Relaxed surfaces of YCoNi4 (P-6m2)

Miller indices refer to the conventional cell with roughly a = 4.9 Å, c = 3.9 Å. A slab's termination, or an adsorbate's site, needn't be the most stable one. Unless it was free, the lattice is the bulk crystal's, which may come from another functional.

A (0001) slab (3 Co, 12 Ni and 3 Y atoms, net moment 10 μB), relaxed in r2SCAN with the first 9 atoms held:
18
Lattice="4.8662 0 0 -2.4331 4.2143 0 0 0 25.0637" pbc="T T F"
Ni 2.433 0.001 6.451
Ni 1.217 2.107 6.451
Ni 3.649 2.107 6.451
Y 0 0 8.22
Ni 2.433 1.405 8.36
Co 0 2.81 8.39
Ni -1.212 2.11 10.305
Ni 1.212 2.11 10.305
Ni 0 4.209 10.305
Y 0 0 12.232
Co 0 2.81 12.229
Ni 2.433 1.405 12.273
Ni 2.433 0 14.231
Ni -1.216 2.107 14.231
Ni 1.216 2.107 14.231
Y 0 0 15.94
Ni 2.433 1.405 16.187
Co 0 2.81 16.18

A (0001) slab (3 Co, 12 Ni and 3 Y atoms, net moment 10 μB), relaxed in r2SCAN with the first 9 atoms held:
18
Lattice="4.8662 0 0 -2.4331 4.2143 0 0 0 25.0637" pbc="T T F"
Ni 2.433 1.405 6.365
Co 0 2.81 6.377
Y 0 0 6.607
Ni 2.433 0.002 8.324
Ni 1.219 2.106 8.324
Ni 3.648 2.106 8.324
Y 0 0 10.305
Ni 2.433 1.405 10.305
Co 0 2.81 10.305
Ni -1.212 2.11 12.248
Ni 1.212 2.11 12.248
Ni 0 4.209 12.248
Ni 2.433 1.405 14.195
Co 0 2.81 14.164
Y 0 0 14.338
Ni 2.433 0.001 16.104
Ni 1.217 2.107 16.104
Ni 3.649 2.107 16.104

A (0001) slab with H added as an adsorbate (9 Co, 1 H, 36 Ni and 9 Y atoms, net moment 30.7 μB), relaxed in r2SCAN with the first 27 atoms held:
55
Lattice="0 8.4286 0 -7.2993 4.2143 0 0 0 25.0637" pbc="T T F"
Ni -3.649 2.107 6.451
Ni -1.217 2.107 6.451
Ni -4.866 4.215 6.451
Ni 0 4.215 6.451
Ni -6.082 6.321 6.451
Ni -3.651 6.321 6.451
Ni -1.216 6.321 6.451
Ni -2.433 8.43 6.451
Ni -6.084 10.535 6.451
Y 0 0 8.22
Y -2.433 4.214 8.22
Y -4.866 8.429 8.22
Ni -2.433 1.405 8.36
Co -4.866 2.81 8.39
Co 0 2.81 8.39
Ni -4.866 5.619 8.36
Ni 0 5.619 8.36
Co -2.433 7.024 8.39
Ni -3.654 2.11 10.305
Ni -1.212 2.11 10.305
Ni -4.866 4.209 10.305
Ni 0 4.209 10.305
Ni -6.087 6.324 10.305
Ni -3.645 6.324 10.305
Ni -1.221 6.324 10.305
Ni -2.433 8.424 10.305
Ni -6.078 10.538 10.305
Y -2.378 4.239 12.173
Y -0.019 8.372 12.169
Y -4.91 8.462 12.175
Co -4.836 2.835 12.281
Ni -4.883 5.627 12.275
Co -7.272 6.945 12.282
Co -2.526 7.063 12.284
Ni -7.287 9.823 12.274
Ni -2.466 9.824 12.27
Ni -3.64 2.12 14.239
Ni -1.211 2.11 14.16
Ni -4.852 4.23 14.214
Ni -3.655 6.329 14.233
Ni -1.204 6.326 14.21
Ni -7.277 8.437 14.248
Ni -2.436 8.437 14.24
Ni -6.075 10.535 14.226
Ni -6.062 6.332 14.25
Y -0.063 0.064 15.954
Y -2.385 4.129 15.951
Y -4.776 8.501 15.967
Ni -2.337 1.458 16.181
Co -4.925 2.909 16.185
Ni -4.832 5.597 16.186
Ni -0.005 5.668 16.166
Co -2.406 6.927 16.181
Co -7.223 7.054 16.209
H -1.195 2.095 17.182

A (0001) slab with H added as an adsorbate (9 Co, 1 H, 36 Ni and 9 Y atoms, net moment 30.4 μB), relaxed in r2SCAN with the first 27 atoms held:
55
Lattice="0 8.4286 0 -7.2993 4.2143 0 0 0 25.0637" pbc="T T F"
Ni -2.433 1.405 6.365
Co -4.866 2.81 6.377
Co 0 2.81 6.377
Ni -4.866 5.619 6.365
Ni 0 5.619 6.365
Co -2.433 7.024 6.377
Y 0 0 6.607
Y -2.433 4.214 6.607
Y -4.866 8.429 6.607
Ni -3.648 2.106 8.324
Ni -1.219 2.106 8.324
Ni -4.866 4.217 8.324
Ni 0 4.217 8.324
Ni -6.081 6.32 8.324
Ni -3.652 6.32 8.324
Ni -1.215 6.32 8.324
Ni -2.433 8.431 8.324
Ni -6.085 10.535 8.324
Y 0 0 10.305
Ni -2.433 1.405 10.305
Co -4.866 2.81 10.305
Co 0 2.81 10.305
Y -2.433 4.214 10.305
Ni -4.866 5.619 10.305
Ni 0 5.619 10.305
Co -2.433 7.024 10.305
Y -4.866 8.429 10.305
Ni -4.867 4.212 12.249
Ni -3.648 6.322 12.249
Ni -2.428 8.427 12.249
Ni -3.646 2.108 12.253
Ni -1.214 2.107 12.258
Ni 0 4.21 12.258
Ni -6.083 6.319 12.259
Ni -1.216 6.317 12.255
Ni -6.081 10.533 12.252
Ni -2.427 1.403 14.209
Co -4.851 2.804 14.177
Ni -4.874 5.622 14.207
Co -7.286 7.015 14.187
Co -2.426 7.028 14.178
Ni -7.298 9.821 14.211
Y -2.423 4.223 14.302
Y -4.85 8.434 14.305
Y -7.281 12.628 14.307
Ni -1.219 2.103 16.123
Ni -4.862 4.205 16.097
Ni 0 4.214 16.128
Ni -6.08 6.316 16.126
Ni -3.644 6.321 16.097
Ni -1.221 6.322 16.098
Ni -2.435 8.418 16.097
Ni -6.076 10.536 16.097
Ni -3.654 10.535 16.096
H 0 2.804 17.082

A (0001) slab with O added as an adsorbate (9 Co, 36 Ni, 1 O and 9 Y atoms, net moment 31.5 μB), relaxed in r2SCAN with the first 27 atoms held:
55
Lattice="0 8.4286 0 -7.2993 4.2143 0 0 0 25.0637" pbc="T T F"
Ni -3.649 2.107 6.451
Ni -1.217 2.107 6.451
Ni -4.866 4.215 6.451
Ni 0 4.215 6.451
Ni -6.082 6.321 6.451
Ni -3.651 6.321 6.451
Ni -1.216 6.321 6.451
Ni -2.433 8.43 6.451
Ni -6.084 10.535 6.451
Y 0 0 8.22
Y -2.433 4.214 8.22
Y -4.866 8.429 8.22
Ni -2.433 1.405 8.36
Co -4.866 2.81 8.39
Co 0 2.81 8.39
Ni -4.866 5.619 8.36
Ni 0 5.619 8.36
Co -2.433 7.024 8.39
Ni -3.654 2.11 10.305
Ni -1.212 2.11 10.305
Ni -4.866 4.209 10.305
Ni 0 4.209 10.305
Ni -6.087 6.324 10.305
Ni -3.645 6.324 10.305
Ni -1.221 6.324 10.305
Ni -2.433 8.424 10.305
Ni -6.078 10.538 10.305
Ni -2.434 1.414 12.245
Y -4.919 8.453 12.244
Y -7.292 12.583 12.194
Co -0.008 2.73 12.266
Co -4.791 2.834 12.271
Y -2.381 4.253 12.257
Ni -4.881 5.61 12.273
Ni -0.001 5.625 12.275
Co -2.479 7.072 12.274
Ni -3.635 2.104 14.205
Ni -1.226 2.112 14.198
Ni -4.843 4.203 14.225
Ni -0.001 4.222 14.226
Ni -6.102 6.326 14.221
Ni -3.653 6.336 14.191
Ni -2.422 8.462 14.2
Ni -6.071 10.521 14.241
Ni -1.197 6.34 14.265
Y -7.19 4.183 15.973
Co -0.144 2.848 16.134
Ni -4.991 5.569 16.136
Co -4.721 11.112 16.145
Ni -2.444 1.508 16.154
Co -2.309 7.297 16.16
Ni -7.225 9.726 16.164
Y -2.536 4.543 16.333
Y -4.831 8.224 16.288
O -3.623 6.39 17.193

A (0001) slab (9 Co, 36 Ni and 9 Y atoms, net moment 31 μB), relaxed in r2SCAN with the first 27 atoms held:
54
Lattice="0 8.4286 0 -7.2993 4.2143 0 0 0 25.0637" pbc="T T F"
Ni -3.649 2.107 6.451
Ni -1.217 2.107 6.451
Ni -4.866 4.215 6.451
Ni 0 4.215 6.451
Ni -6.082 6.321 6.451
Ni -3.651 6.321 6.451
Ni -1.216 6.321 6.451
Ni -2.433 8.43 6.451
Ni -6.084 10.535 6.451
Y 0 0 8.22
Y -2.433 4.214 8.22
Y -4.866 8.429 8.22
Ni -2.433 1.405 8.36
Co -4.866 2.81 8.39
Co 0 2.81 8.39
Ni -4.866 5.619 8.36
Ni 0 5.619 8.36
Co -2.433 7.024 8.39
Ni -3.654 2.11 10.305
Ni -1.212 2.11 10.305
Ni -4.866 4.209 10.305
Ni 0 4.209 10.305
Ni -6.087 6.324 10.305
Ni -3.645 6.324 10.305
Ni -1.221 6.324 10.305
Ni -2.433 8.424 10.305
Ni -6.078 10.538 10.305
Y -2.379 4.249 12.182
Y -4.919 8.458 12.181
Y -7.299 12.583 12.178
Ni -2.432 1.408 12.262
Co -0.001 2.727 12.282
Co -4.791 2.851 12.284
Ni -4.863 5.619 12.277
Co -2.503 7.07 12.279
Ni -7.296 9.834 12.275
Ni -3.634 2.105 14.218
Ni -1.231 2.095 14.217
Ni -4.855 4.22 14.236
Ni -0.009 4.213 14.23
Ni -6.088 6.306 14.231
Ni -3.663 6.327 14.235
Ni -1.217 6.325 14.228
Ni -2.441 8.443 14.214
Ni -6.081 10.529 14.226
Y -2.428 4.315 15.975
Y -4.96 8.382 15.968
Y -7.218 12.587 15.967
Co -0.11 2.744 16.175
Co -4.756 2.75 16.175
Ni -4.873 5.621 16.175
Co -2.434 7.156 16.174
Ni -7.298 9.839 16.153
Ni -2.439 9.828 16.174

A (0001) slab with H added as an adsorbate (9 Co, 1 H, 36 Ni and 9 Y atoms, net moment 30.5 μB), relaxed in r2SCAN with the first 27 atoms held:
55
Lattice="0 8.4286 0 -7.2993 4.2143 0 0 0 25.0637" pbc="T T F"
Ni -2.433 1.405 6.365
Co -4.866 2.81 6.377
Co 0 2.81 6.377
Ni -4.866 5.619 6.365
Ni 0 5.619 6.365
Co -2.433 7.024 6.377
Y 0 0 6.607
Y -2.433 4.214 6.607
Y -4.866 8.429 6.607
Ni -3.648 2.106 8.324
Ni -1.219 2.106 8.324
Ni -4.866 4.217 8.324
Ni 0 4.217 8.324
Ni -6.081 6.32 8.324
Ni -3.652 6.32 8.324
Ni -1.215 6.32 8.324
Ni -2.433 8.431 8.324
Ni -6.085 10.535 8.324
Y 0 0 10.305
Ni -2.433 1.405 10.305
Co -4.866 2.81 10.305
Co 0 2.81 10.305
Y -2.433 4.214 10.305
Ni -4.866 5.619 10.305
Ni 0 5.619 10.305
Co -2.433 7.024 10.305
Y -4.866 8.429 10.305
Ni -3.646 2.105 12.262
Ni -1.22 2.105 12.262
Ni -4.862 4.211 12.251
Ni -0.004 4.211 12.251
Ni -6.088 6.319 12.251
Ni -3.649 6.327 12.251
Ni -1.217 6.327 12.251
Ni -2.433 8.433 12.262
Ni -6.078 10.534 12.251
Ni -2.433 1.405 14.222
Co -4.815 2.78 14.191
Co -0.052 2.78 14.191
Ni -4.866 5.619 14.193
Ni 0 5.619 14.193
Co -2.433 7.083 14.191
Y -7.253 4.188 14.306
Y -2.433 4.267 14.306
Y -4.912 8.402 14.306
Ni -3.663 2.115 16.149
Ni -1.203 2.115 16.149
Ni -4.857 4.212 16.091
Ni -0.009 4.212 16.091
Ni -6.09 6.315 16.091
Ni -3.652 6.331 16.091
Ni -1.214 6.331 16.091
Ni -2.433 8.413 16.149
Ni -6.076 10.529 16.091
H -2.433 1.405 17.084
